Relaxed crystal structures

Hg3Te2S (Cc), relaxed in r2SCAN+rVV10:
{"group": "Cc", "cell": {"a": 7.724, "b": 13.394, "c": 7.72, "beta": 109.37}, "sites": [["Hg", "4a", 0, 0.074, 0], ["Hg", "4a", 0.0034, 0.2317, 0.5325], ["Hg", "4a", 0.0316, 0.4173, 0.0358], ["Te", "4a", 0.3862, 0.0875, 0.1481], ["Te", "4a", 0.3866, 0.2544, 0.6472], ["S", "4a", 0.3848, 0.4243, 0.1462]]}

Cd3Te2S (Cc), relaxed in r2SCAN+rVV10:
{"group": "Cc", "cell": {"a": 7.701, "b": 13.349, "c": 7.683, "beta": 109.31}, "sites": [["Cd", "4a", 0, 0.0711, 0], ["Cd", "4a", 0.007, 0.2337, 0.531], ["Cd", "4a", 0.0396, 0.4167, 0.0323], ["Te", "4a", 0.3883, 0.0857, 0.1449], ["Te", "4a", 0.3909, 0.2548, 0.6447], ["S", "4a", 0.3902, 0.4226, 0.1463]]}

Hg3Te2Se (Cc), relaxed in r2SCAN+rVV10:
{"group": "Cc", "cell": {"a": 7.83, "b": 13.578, "c": 7.833, "beta": 109.4}, "sites": [["Hg", "4a", 0, 0.077, 0], ["Hg", "4a", 0.0002, 0.2397, 0.5189], ["Hg", "4a", 0.0159, 0.4159, 0.0219], ["Te", "4a", 0.3813, 0.0854, 0.1396], ["Te", "4a", 0.3802, 0.2537, 0.6382], ["Se", "4a", 0.3789, 0.4208, 0.1373]]}

Hg3Te2Se (Cc), relaxed in r2SCAN:
{"group": "Cc", "cell": {"a": 7.886, "b": 13.671, "c": 7.885, "beta": 109.4}, "sites": [["Hg", "4a", 0, 0.0773, 0], ["Hg", "4a", 0.0011, 0.2405, 0.5177], ["Hg", "4a", 0.0177, 0.4161, 0.02], ["Te", "4a", 0.3817, 0.085, 0.1382], ["Te", "4a", 0.3811, 0.2532, 0.6372], ["Se", "4a", 0.3804, 0.4203, 0.1367]]}
